Relaxed structures: I-42d ZnSnP2(100) on I4/mmm Sr4As2O(001)

2 cells of ZnSnP2(100) on 5 of Sr4As2O(001), with [001] along [2-10]; the film is strained by −3.9% and −4.1% in the plane and +4.0% along its normal. The learned potential PET-MAD placed the film on the substrate, for up to three pairs of terminations. DFT then relaxed up to 6 Å on each side of the interface, with the rest of the substrate held and the rest of the film rigid, and the same atoms of each slab alone.

The interface (30 As, 15 O, 64 P, 32 Sn, 60 Sr and 32 Zn atoms), relaxed in r2SCAN+rVV10:
233
Lattice="4.8388 9.6777 0 -9.6777 4.8388 0 0 0 60.48" pbc="T T F"
Sr 0.001 0.007 6.947
Sr -4.838 4.846 6.947
Sr 0.001 4.846 6.947
Sr -4.838 9.684 6.947
Sr 0.001 9.684 6.947
As -2.423 2.415 7.481
As -7.262 7.254 7.481
As -2.423 7.254 7.481
As 2.415 7.254 7.481
As -2.423 12.093 7.481
O -4.839 4.838 9.551
O 0 4.838 9.551
O -4.839 9.676 9.551
O 0 9.676 9.551
O 4.839 9.676 9.551
Sr -4.842 2.42 9.68
Sr -0.003 2.42 9.68
Sr -7.26 4.838 9.677
Sr -2.421 4.838 9.677
Sr 2.418 4.838 9.677
Sr -4.842 7.259 9.68
Sr -0.003 7.259 9.68
Sr -2.421 9.677 9.677
Sr 2.418 9.677 9.677
Sr -4.841 12.098 9.68
As -2.419 2.419 11.936
As -7.258 7.258 11.936
As -2.419 7.258 11.936
As 2.419 7.258 11.936
As -2.419 12.097 11.936
Sr 0 0 12.546
Sr -4.839 4.839 12.546
Sr 0 4.839 12.546
Sr -4.839 9.678 12.546
Sr 0 9.678 12.546
Sr -2.419 2.419 15.048
Sr -7.258 7.258 15.048
Sr -2.419 7.258 15.048
Sr 2.419 7.258 15.048
Sr -2.419 12.097 15.048
As 0 0 15.658
As -4.839 4.839 15.658
As 0 4.839 15.658
As -4.839 9.678 15.658
As 0 9.678 15.658
Sr -4.839 2.419 17.872
O -2.419 2.419 17.872
Sr 0 2.419 17.872
Sr -7.258 4.839 17.872
Sr -2.419 4.839 17.872
Sr 2.419 4.839 17.872
O -7.258 7.258 17.872
Sr -4.839 7.258 17.872
O -2.419 7.258 17.872
Sr 0 7.258 17.872
O 2.419 7.258 17.872
Sr -2.419 9.678 17.872
Sr 2.419 9.678 17.872
Sr -4.839 12.097 17.872
O -2.419 12.097 17.872
As 0 0 20.087
As -4.839 4.839 20.087
As 0 4.839 20.087
As -4.839 9.678 20.087
As 0 9.678 20.087
Sr -2.419 2.419 20.697
Sr -7.258 7.258 20.697
Sr -2.419 7.258 20.697
Sr 2.419 7.258 20.697
Sr -2.419 12.097 20.697
Sr 0 0 23.199
Sr -4.839 4.839 23.199
Sr 0 4.839 23.199
Sr -4.839 9.678 23.199
Sr 0 9.678 23.199
As -2.419 2.419 23.809
As -7.258 7.258 23.809
As -2.419 7.258 23.809
As 2.419 7.258 23.809
As -2.419 12.097 23.809
O -0.026 9.647 25.616
O -4.801 9.669 25.605
Sr -2.419 4.905 25.903
Sr -2.411 9.612 25.927
Sr -7.227 9.684 25.858
Sr 0.052 12.052 25.904
Sr -7.29 4.863 26.037
O -4.864 4.853 25.989
O -0.007 4.887 26.012
Sr 0.018 2.436 26.062
Sr -4.83 7.323 26.094
Sr 2.331 9.572 26.062
Sr -4.744 12.014 26.08
Sr 0.059 7.309 26.223
O 4.765 9.64 26.227
As -2.355 2.537 28.037
As -2.064 11.967 27.981
As -7.108 7.507 28.102
As 2.677 6.677 28.242
As -2.571 7.005 28.437
Sr -4.812 4.747 28.686
Sr -0.018 5.042 28.847
Sr 4.141 9.538 28.836
P 1.401 8.357 29.167
Sr -1.2 9.413 29.671
P -3.371 12.406 29.768
Zn -8.313 7.013 30.025
P -2.833 3.062 30.229
Sr -5.752 9.495 30.426
P -7.726 4.734 30.61
Zn -2.774 6.643 31.002
Zn 1.906 8.28 31.477
Sn -0.679 3.114 31.581
Sn 0.002 11.732 31.617
Sn -5.446 5.716 31.747
Zn -2.85 11.068 31.741
Sn -5.048 14.021 32.014
P -2.768 8.761 32.496
P -1.561 5.251 32.681
P 2.244 6.246 32.665
P -6.562 7.687 32.822
P 1.069 9.891 32.972
P -5.043 3.855 33.324
P -0.347 1.529 33.431
P -3.796 12.367 33.356
Sn 0.338 5.786 34.273
Sn -4.593 8.177 34.301
Sn -0.903 9.268 34.341
Zn -3.134 4.577 34.377
Zn -8.075 7.009 34.477
Sn -5.843 11.696 34.501
Zn 2.606 10.586 34.581
Zn -2.012 13.031 34.652
P -2.723 2.773 35.822
P -7.542 5.185 35.828
P -3.771 6.325 35.823
P 1.033 3.942 35.866
P 3.193 8.789 35.932
P -1.601 11.129 35.898
P -0.273 7.507 36.007
P -5.112 9.926 36.007
Sn -0.874 3.281 37.36
Sn -5.713 5.7 37.36
Zn -2.084 6.91 37.36
Zn 1.538 8.106 37.36
Zn -6.923 9.329 37.36
Zn -3.301 10.525 37.36
Sn 0.328 11.734 37.36
Sn -4.511 14.153 37.36
P 2.146 6.298 38.711
P -2.693 8.718 38.711
P -1.607 5.149 38.823
P -6.446 7.569 38.823
P 1.06 9.865 38.823
P -3.779 12.284 38.823
P -0.273 1.458 38.935
P -5.112 3.878 38.935
Zn -3.301 4.477 40.288
Sn 0.328 5.686 40.288
Zn -8.14 6.896 40.288
Sn -4.511 8.105 40.288
Sn -0.874 9.329 40.288
Zn 2.755 10.539 40.288
Sn -5.713 11.749 40.288
Zn -2.084 12.958 40.288
P -2.693 2.669 41.639
P -7.532 5.088 41.639
P 1.06 3.816 41.752
P -3.778 6.236 41.752
P 3.232 8.779 41.751
P -1.607 11.198 41.751
P -0.273 7.507 41.864
P -5.112 9.926 41.864
Sn -0.874 3.281 43.217
Sn -5.713 5.7 43.217
Zn -2.084 6.91 43.217
Zn 1.538 8.106 43.216
Zn -6.923 9.329 43.217
Zn -3.301 10.525 43.216
Sn 0.328 11.734 43.216
Sn -4.511 14.153 43.216
P 2.146 6.298 44.568
P -2.693 8.718 44.568
P -1.607 5.149 44.68
P -6.446 7.569 44.68
P 1.06 9.865 44.68
P -3.779 12.284 44.68
P -0.273 1.458 44.792
P -5.112 3.878 44.792
Zn -3.301 4.477 46.145
Sn 0.328 5.686 46.145
Zn -8.14 6.896 46.145
Sn -4.511 8.105 46.145
Sn -0.874 9.329 46.145
Zn 2.755 10.539 46.145
Sn -5.713 11.749 46.145
Zn -2.084 12.958 46.145
P -2.693 2.669 47.496
P -7.532 5.088 47.496
P 1.06 3.816 47.609
P -3.778 6.236 47.609
P 3.232 8.779 47.608
P -1.607 11.198 47.608
P -0.273 7.507 47.721
P -5.112 9.926 47.721
Zn 1.511 8.109 49.035
Zn -3.328 10.528 49.035
Sn -0.865 3.239 49.07
Sn -5.704 5.658 49.07
Zn -2.084 6.912 49.094
Zn -6.923 9.332 49.094
Sn 0.369 11.707 49.102
Sn -4.47 14.127 49.102
P 2.107 6.342 50.344
P -2.731 8.761 50.344
P -1.519 5.111 50.502
P -6.358 7.53 50.502
P 0.894 9.771 50.574
P -3.944 12.191 50.574
P -0.22 1.458 50.749
P -5.059 3.877 50.749
Zn 2.931 9.79 51.597
Zn -1.908 12.209 51.597
Zn -3.343 5.062 51.876
Zn -8.182 7.482 51.876
Sn 0.315 5.872 52.032
Sn -4.524 8.292 52.032
Sn -1.18 9.653 52.089
Sn -6.019 12.072 52.089
P 1.638 4.253 53.53
P -3.201 6.673 53.53
P -1.119 7.456 53.552
P -5.957 9.876 53.552

The strained slab of I-42d ZnSnP2(100) alone (64 P, 32 Sn and 32 Zn atoms), relaxed in r2SCAN+rVV10:
128
Lattice="4.8388 9.6777 0 -9.6777 4.8388 0 0 0 38.4" pbc="T T F"
P -2.242 1.977 7.417
P -7.081 4.396 7.417
P 3.211 9.512 7.435
P -1.629 11.93 7.435
Sn -0.456 3.233 8.878
Sn -5.295 5.652 8.878
Sn 0.468 11.837 8.941
Sn -4.371 14.257 8.941
Zn 2.044 8.423 9.109
Zn -2.796 10.842 9.109
Zn 2.021 4.173 9.332
Zn -2.818 6.593 9.332
P 2.105 6.333 10.168
P -2.734 8.752 10.169
P -1.618 4.956 10.364
P -6.457 7.376 10.364
P 0.958 9.909 10.451
P -3.881 12.328 10.451
P -0.21 1.46 10.624
P -5.049 3.88 10.624
Sn 0.254 5.727 11.81
Sn -4.585 8.146 11.81
Zn 2.748 10.533 11.836
Zn -2.091 12.953 11.836
Sn -0.944 9.299 11.879
Sn -5.783 11.718 11.879
Zn -3.274 4.452 11.954
Zn -8.113 6.872 11.954
P -2.689 2.63 13.245
P -7.527 5.05 13.244
P 1.047 3.864 13.31
P -3.791 6.283 13.31
P 3.19 8.777 13.329
P -1.649 11.197 13.329
P -0.29 7.499 13.446
P -5.128 9.919 13.446
Sn -0.89 3.273 14.798
Sn -5.729 5.693 14.798
Zn -2.101 6.902 14.799
Zn 1.521 8.098 14.798
Zn -6.94 9.322 14.799
Zn -3.318 10.518 14.798
Sn 0.311 11.727 14.798
Sn -4.528 14.146 14.798
P 2.129 6.291 16.149
P -2.71 8.71 16.149
P -1.623 5.142 16.261
P -6.462 7.561 16.261
P 1.044 9.857 16.262
P -3.795 12.277 16.262
P -0.29 1.451 16.374
P -5.128 3.87 16.374
Zn -3.318 4.469 17.727
Sn 0.311 5.678 17.727
Zn -8.157 6.889 17.727
Sn -4.528 8.097 17.727
Sn -0.89 9.322 17.727
Zn 2.738 10.531 17.727
Sn -5.729 11.741 17.727
Zn -2.101 12.951 17.727
P -2.71 2.662 19.078
P -7.548 5.081 19.078
P 1.044 3.809 19.19
P -3.795 6.228 19.19
P 3.215 8.771 19.19
P -1.623 11.19 19.19
P -0.29 7.499 19.302
P -5.128 9.919 19.302
Sn -0.89 3.273 20.655
Sn -5.729 5.693 20.655
Zn -2.101 6.902 20.655
Zn 1.521 8.098 20.655
Zn -6.94 9.322 20.655
Zn -3.318 10.518 20.655
Sn 0.311 11.727 20.655
Sn -4.528 14.146 20.655
P 2.129 6.291 22.006
P -2.71 8.71 22.006
P -1.623 5.142 22.118
P -6.462 7.561 22.118
P 1.044 9.857 22.119
P -3.795 12.277 22.119
P -0.29 1.451 22.231
P -5.128 3.87 22.231
Zn -3.318 4.469 23.583
Sn 0.311 5.678 23.583
Zn -8.157 6.889 23.583
Sn -4.528 8.097 23.583
Sn -0.89 9.322 23.584
Zn 2.738 10.531 23.584
Sn -5.729 11.741 23.584
Zn -2.101 12.951 23.584
P -2.71 2.662 24.935
P -7.548 5.081 24.935
P 1.044 3.809 25.047
P -3.795 6.228 25.047
P 3.215 8.771 25.047
P -1.623 11.19 25.047
P -0.29 7.499 25.159
P -5.128 9.919 25.159
Sn -0.882 3.232 26.508
Sn -5.72 5.651 26.508
Zn -2.101 6.905 26.532
Zn 1.494 8.102 26.473
Zn -6.94 9.325 26.532
Zn -3.345 10.521 26.473
Sn 0.353 11.7 26.541
Sn -4.486 14.119 26.541
P 2.091 6.335 27.783
P -2.748 8.754 27.783
P -1.536 5.103 27.94
P -6.374 7.523 27.94
P 0.878 9.764 28.013
P -3.961 12.183 28.013
P -0.237 1.451 28.188
P -5.075 3.87 28.188
Zn 2.915 9.782 29.035
Zn -1.924 12.201 29.035
Zn -3.36 5.055 29.315
Zn -8.199 7.474 29.315
Sn 0.298 5.865 29.471
Sn -4.541 8.284 29.471
Sn -1.197 9.646 29.528
Sn -6.036 12.065 29.528
P 1.621 4.246 30.969
P -3.218 6.665 30.969
P -1.135 7.449 30.991
P -5.974 9.868 30.991
